Relaxed structures: Os(0001) on TaN-ended Ta2N(11−21) (ε-Fe2N structure)

The metal film is strained to fit the substrate, and the learned potential PET-MAD placed it. DFT then relaxed the substrate's upper half and the film's two nearest planes, with the rest of the film rigid.

The substrate's slab alone (12 N and 24 Ta atoms), relaxed in r2SCAN+rVV10:
36
Lattice="7.2167 0 0 -1.4244 7.0747 0 0 0 27.8492" pbc="T T F"
N 6.233 2.823 5.509
N 2.696 5.732 5.5
N 2.428 1.993 6.25
N -0.888 6.657 6.272
Ta 1.23 6.898 6.319
Ta 4.594 2.221 6.433
Ta -0.627 4.531 6.443
Ta 0.334 1.699 6.528
Ta 2.252 4.109 6.603
Ta 4.216 6.408 6.634
N 4.171 0.513 7.636
Ta 4.566 4.19 8.512
Ta 2.63 1.798 8.577
Ta -0.744 6.535 8.568
N 2.437 3.913 8.749
Ta 5.608 1.317 8.951
Ta 0.323 3.675 8.95
Ta 2.253 6.033 8.95
N 2.186 0.202 9.929
N 6.064 4.921 9.909
Ta 0.672 1.397 10.906
Ta 2.636 3.751 10.883
Ta 4.545 6.093 10.89
N 5.786 1.165 11.14
Ta 5.628 3.311 11.244
Ta 3.678 0.937 11.301
Ta 0.317 5.659 11.281
N 2.136 2.181 12.268
Ta 6.002 1.037 13.228
Ta 0.628 3.438 13.153
Ta 2.575 5.771 13.171
Ta 1.605 0.533 13.448
Ta 3.693 3.016 13.411
Ta 5.526 5.312 13.439
N 5.766 3.152 13.602
N 0.449 5.518 13.586

The strained film alone (32 Os atoms), relaxed in r2SCAN+rVV10:
32
Lattice="7.2167 0 0 -1.4244 7.0747 0 0 0 27.8492" pbc="T T F"
Os 4.361 0.704 15.703
Os 6.889 1.588 15.703
Os 2.2 2.473 15.703
Os 4.729 3.357 15.703
Os 0.04 4.241 15.703
Os 2.568 5.125 15.703
Os 5.097 6.01 15.703
Os 0.408 6.894 15.703
Os 5.913 0.396 17.803
Os 1.225 1.28 17.803
Os 3.753 2.164 17.803
Os 6.281 3.049 17.803
Os 1.593 3.933 17.803
Os 4.121 4.817 17.803
Os -0.568 5.702 17.803
Os 1.961 6.586 17.803
Os 4.363 0.707 19.956
Os 6.891 1.591 19.956
Os 2.203 2.475 19.956
Os 4.731 3.36 19.956
Os 0.043 4.244 19.956
Os 2.571 5.128 19.956
Os 5.099 6.013 19.956
Os 0.411 6.897 19.956
Os 5.926 0.412 22.112
Os 1.237 1.296 22.112
Os 3.766 2.18 22.112
Os 6.294 3.065 22.112
Os 1.605 3.949 22.112
Os 4.134 4.833 22.112
Os -0.555 5.718 22.112
Os 1.973 6.602 22.112
